Relaxed surfaces of Lu5Te7 (C2/m)

Miller indices refer to the conventional cell with roughly a = 14.1 Å, b = 4.2 Å, c = 12.9 Å, beta = 104.2°. A slab's termination, or an adsorbate's site, needn't be the most stable one. Unless it was free, the lattice is the bulk crystal's, which may come from another functional.

A (31-1) slab (20 Lu and 28 Te atoms), relaxed in r2SCAN:
48
Lattice="9.3868 0 0 4.2668 12.592 0 0 0 26.5809" pbc="T T F"
Te 5.737 2.899 7.333
Te 9.7 0.936 8.33
Lu 2.874 2.893 8.333
Te 9.625 4.688 8.299
Te 3.824 6.1 8.473
Lu 6.723 5.392 8.638
Te 8.073 12.418 8.743
Lu 6.733 0.495 8.764
Te 7.65 8.322 8.893
Lu 10.583 7.449 9.111
Te 11.965 10.24 9.32
Lu 5.585 10.878 9.663
Lu 9.307 2.793 10.854
Te 2.91 3.179 11.175
Te 6.893 4.891 11.499
Lu 4.031 5.898 11.502
Te 6.82 1.144 11.579
Lu 3.886 0.45 11.677
Te 10.681 6.85 11.856
Lu 7.877 7.79 11.891
Te 5.203 12.572 12.015
Te 5.008 8.722 12.068
Lu 12.096 10.831 12.436
Te 9.102 10.427 12.673
Te 9.52 3.412 13.908
Lu 6.525 3.009 14.145
Te 4.226 5.117 14.513
Te 4.032 1.268 14.565
Lu 10.745 6.05 14.69
Te 7.94 6.99 14.725
Lu 1.081 0.797 14.903
Te 7.535 0.103 15.002
Lu 5.204 7.942 15.079
Te 11.728 8.948 15.081
Te 6.324 10.661 15.406
Lu 9.314 11.046 15.727
Lu 3.649 2.962 16.918
Te 6.656 3.6 17.261
Lu 8.039 6.391 17.47
Te 10.972 5.517 17.688
Lu 7.622 0.753 17.817
Te 1.161 1.422 17.838
Lu 11.898 8.448 17.943
Te 5.41 7.74 18.108
Lu 6.36 10.946 18.248
Te 4.655 0.311 18.251
Te 8.996 9.152 18.282
Te 12.885 10.941 19.248

A (001) slab (5 Lu and 7 Te atoms), relaxed in r2SCAN with the first 3 atoms held:
12
Lattice="4.1568 0 0 -2.0784 7.0167 0 0 0 26.0697" pbc="T T F"
Te 0 4.723 11.311
Te 0 1.219 13.033
Lu 2.078 3.408 13.428
Te 2.078 5.318 7.609
Lu 0 3.552 8.635
Te 2.078 1.496 9.169
Lu 2.078 6.717 10.281
Te 0 5.164 14.851
Lu 0 0.06 15.837
Te 2.078 2.1 16.532
Lu 0 4.041 17.509
Te 2.078 5.8 18.574

A (101) slab (15 Lu and 21 Te atoms), relaxed in r2SCAN with the first 12 atoms held:
36
Lattice="4.1568 0 0 0 21.2836 0 0 0 26.9575" pbc="T T F"
Te 2.078 19.962 11.758
Te 0 2.582 12.01
Te 0 6.426 12.686
Lu 2.078 8.589 13.165
Lu 2.078 17.167 13.337
Lu 0 0 13.479
Te 0 10.642 13.479
Lu 2.078 4.117 13.62
Lu 2.078 12.695 13.793
Te 0 14.857 14.272
Te 0 18.702 14.947
Te 2.078 1.322 15.2
Te 2.078 18.24 7.74
Te 0 13.72 7.839
Te 2.078 0.883 8.505
Te 2.078 5.136 8.843
Lu 2.078 15.549 9.016
Lu 0 2.888 9.122
Lu 0 19.609 9.371
Lu 0 7.07 9.845
Te 2.078 9.299 9.921
Lu 0 11.658 10.053
Te 0 16.899 10.986
Te 2.078 13.427 11.093
Te 2.078 7.857 15.865
Te 0 4.385 15.971
Lu 0 9.626 16.904
Te 2.078 11.985 17.037
Lu 0 14.214 17.113
Lu 0 1.674 17.586
Lu 0 18.395 17.835
Lu 2.078 5.735 17.942
Te 2.078 16.148 18.114
Te 2.078 20.4 18.452
Te 0 7.563 19.118
Te 2.078 3.044 19.218

A (001) slab (5 Lu and 7 Te atoms), relaxed in r2SCAN with the first 4 atoms held:
12
Lattice="4.1568 0 0 -2.0784 7.0167 0 0 0 26.0881" pbc="T T F"
Te 2.078 5.798 10.939
Te 2.078 2.294 12.66
Lu 0 0.266 13.549
Te 0 5.439 14.506
Te 0 5.248 7.273
Lu 2.078 7.009 8.312
Te 2.078 2.11 8.628
Lu 0 3.837 9.917
Lu 2.078 3.484 15.473
Te 0 1.546 16.438
Lu 0 6.515 17.19
Te 2.078 4.764 18.235

A (20-3) slab (30 Lu and 42 Te atoms), relaxed in r2SCAN with the first 26 atoms held:
72
Lattice="8.3137 0 0 2.0784 21.8575 0 0 0 27.3276" pbc="T T F"
Te 2.078 18.425 11.649
Te 6.235 18.425 11.649
Te 4.157 14.791 11.944
Te 8.314 14.791 11.944
Te 2.078 10.926 12.552
Te 6.235 10.926 12.552
Te 2.078 6.679 12.968
Te 6.235 6.679 12.968
Lu 4.157 8.907 13.486
Lu 8.314 8.907 13.486
Lu 4.157 17.466 13.491
Lu 8.314 17.466 13.491
Lu 4.157 4.624 13.664
Lu 8.314 4.624 13.664
Lu 4.157 0.341 13.842
Lu 8.314 0.341 13.842
Lu 2.078 13.64 13.836
Lu 6.235 13.64 13.836
Te 2.078 2.569 14.36
Te 6.235 2.569 14.36
Te 4.157 20.18 14.776
Te 8.314 20.18 14.776
Te 2.078 16.315 15.384
Te 6.235 16.315 15.384
Te 4.157 12.68 15.678
Te 8.314 12.68 15.678
Te 6.235 2.918 8.019
Te 2.074 20.628 7.981
Te 6.24 20.629 7.981
Te 8.31 16.487 8.31
Te 4.16 16.536 8.363
Te 4.134 12.445 8.805
Te 8.338 12.439 8.808
Lu 4.374 1.212 9.584
Lu 8.097 1.212 9.584
Te 4.229 8.223 9.62
Te 8.242 8.223 9.624
Lu 2.086 14.793 9.596
Lu 6.227 14.781 9.593
Lu 8.313 19.204 9.563
Lu 4.157 19.309 9.616
Lu 2.078 10.426 9.688
Lu 6.236 10.519 9.678
Lu 6.236 5.678 10.021
Lu 2.079 6.22 10.172
Te 3.948 3.983 10.764
Te 8.523 3.983 10.764
Te 2.078 0.209 11.368
Te 6.235 0.059 11.517
Te 6.235 9.189 15.81
Te 2.078 9.039 15.96
Te 3.948 5.265 16.564
Te 8.522 5.265 16.564
Lu 2.078 3.028 17.156
Lu 6.235 3.57 17.307
Lu 4.157 20.679 17.64
Te 4.229 1.025 17.704
Te 8.241 1.025 17.708
Lu 4.374 8.036 17.744
Lu 8.097 8.036 17.743
Lu 2.078 11.796 17.712
Lu 4.149 16.313 17.732
Lu 8.322 16.325 17.734
Lu 8.313 20.586 17.65
Lu 6.236 11.902 17.764
Te 2.102 18.66 18.523
Te 6.211 18.667 18.519
Te 2.075 14.57 18.965
Te 6.239 14.618 19.017
Te 6.235 6.33 19.309
Te 4.162 10.478 19.347
Te 8.309 10.476 19.347

A (20-3) slab (15 Lu and 21 Te atoms), relaxed in r2SCAN with the first 14 atoms held:
36
Lattice="4.1568 0 0 2.0784 21.8575 0 0 0 27.0328" pbc="T T F"
Te 2.078 0.202 11.354
Te 2.078 18.425 11.649
Te 4.157 14.791 11.944
Te 2.078 10.926 12.552
Te 2.078 6.679 12.968
Lu 4.157 8.907 13.486
Lu 4.157 17.466 13.491
Lu 4.157 4.624 13.664
Lu 4.157 0.341 13.842
Lu 2.078 13.64 13.836
Te 2.078 2.569 14.36
Te 4.157 20.18 14.776
Te 2.078 16.315 15.384
Te 4.157 12.68 15.678
Te 2.078 3.208 7.931
Te 2.078 20.617 7.927
Te 4.157 16.508 8.384
Te 4.157 12.326 8.846
Lu 4.157 1.456 9.198
Lu 2.078 14.778 9.587
Lu 4.157 19.38 9.597
Te 4.157 8.053 9.652
Lu 2.078 10.34 9.701
Lu 2.078 5.6 9.968
Te 4.157 3.803 11.013
Te 2.078 9.15 15.761
Te 4.157 5.125 17.043
Lu 2.078 2.983 17.201
Lu 4.157 8.119 17.434
Te 4.157 0.848 17.715
Lu 2.078 11.797 17.713
Lu 4.157 16.211 17.728
Lu 4.157 20.496 17.657
Te 2.078 18.529 18.558
Te 2.078 14.491 19.008
Te 4.157 10.327 19.298

A (10-2) slab (20 Lu and 28 Te atoms), relaxed in r2SCAN with the first 14 atoms held:
48
Lattice="4.1568 0 0 0 27.8945 0 0 0 28.5442" pbc="T T F"
Lu 0 17.992 12.692
Lu 2.078 21.828 12.904
Lu 0 26.46 13.934
Te 2.078 4.964 13.985
Te 0 13.138 14.143
Te 2.078 9.226 14.187
Lu 0 2.829 14.377
Te 2.078 16.777 14.377
Te 0 20.416 14.61
Te 2.078 24.328 14.567
Te 2.078 0.695 14.769
Lu 0 7.093 14.819
Lu 2.078 11.726 15.85
Lu 0 15.561 16.061
Te 2.078 13.539 7.576
Te 2.078 17.79 7.635
Te 2.078 21.86 7.595
Te 0 25.834 7.814
Te 2.078 9.295 8.004
Lu 0 11.344 8.104
Lu 0 15.742 8.101
Te 2.078 2.272 8.491
Lu 0 20.22 8.87
Lu 2.078 24.382 9.289
Lu 0 0.378 9.488
Lu 2.078 4.323 10.877
Te 0 6.718 10.981
Lu 2.078 8.934 11.04
Te 0 11.257 11.004
Te 0 15.409 10.99
Te 0 22.788 10.981
Te 2.078 19.389 11.09
Te 2.078 26.642 11.471
Te 0 2.375 11.648
Lu 2.078 13.36 11.94
Lu 2.078 19.938 16.931
Te 2.078 6.758 17.037
Lu 2.078 24.182 17.473
Lu 2.078 0.618 17.638
Te 2.078 14.131 17.572
Te 0 10.551 17.744
Te 0 2.737 17.805
Te 0 26.347 17.821
Te 0 18.058 17.856
Te 0 22.131 18.098
Lu 0 5.59 18.645
Lu 2.078 8.881 19.072
Te 0 7.555 20.769

A (10-2) slab (30 Lu and 42 Te atoms), relaxed in r2SCAN with the first 14 atoms held:
72
Lattice="4.1568 0 0 0 27.8945 0 0 0 34.8586" pbc="T T F"
Lu 2.078 11.726 15.85
Lu 0 15.561 16.061
Lu 2.078 20.194 17.092
Te 0 26.592 17.142
Te 0 2.96 17.344
Te 2.078 6.872 17.301
Te 0 10.51 17.534
Lu 2.078 24.458 17.534
Te 0 18.061 17.724
Te 2.078 14.149 17.767
Te 0 22.323 17.926
Lu 2.078 0.827 17.976
Lu 0 5.46 19.007
Lu 2.078 9.295 19.218
Te 2.078 13.751 7.389
Te 2.078 17.962 7.605
Te 2.078 21.979 7.571
Te 2.078 9.562 7.845
Te 0 25.975 7.789
Lu 0 15.91 8.01
Lu 0 11.605 8.069
Te 2.078 2.392 8.39
Lu 0 20.358 8.874
Lu 2.078 24.508 9.24
Lu 0 0.539 9.472
Te 0 6.79 10.554
Lu 2.078 4.428 10.682
Lu 2.078 8.994 10.804
Te 0 15.497 10.902
Te 0 22.859 10.949
Te 0 11.423 10.981
Te 2.078 19.452 11.107
Te 2.078 26.81 11.362
Te 0 2.566 11.649
Lu 2.078 13.595 12.066
Lu 0 18.01 12.693
Lu 2.078 21.919 12.899
Lu 0 26.635 13.771
Te 2.078 5.181 13.871
Te 2.078 9.199 13.935
Te 2.078 16.493 14.168
Te 0 13.131 14.253
Lu 0 3.026 14.449
Te 2.078 24.456 14.483
Te 0 20.421 14.605
Te 2.078 0.821 14.81
Lu 0 7.196 14.97
Lu 0 13.877 19.965
Te 2.078 20.22 20.23
Te 0 0.711 20.508
Te 2.078 24.679 20.503
Te 0 7.921 20.824
Lu 0 18.171 20.846
Te 2.078 11.857 20.923
Te 2.078 4.581 20.953
Te 2.078 15.92 20.972
Lu 0 22.455 20.991
Lu 2.078 27.222 22.286
Lu 0 3.096 22.668
Lu 2.078 7.209 23.088
Te 2.078 22.1 23.26
Lu 2.078 11.63 23.829
Lu 2.078 15.894 23.862
Te 0 18.045 24.029
Te 2.078 1.644 24.116
Te 0 25.928 24.114
Te 0 9.562 24.278
Te 0 5.564 24.373
Te 0 13.787 24.419
Lu 0 20.912 24.851
Lu 2.078 24.176 25.356
Te 0 22.817 27.024
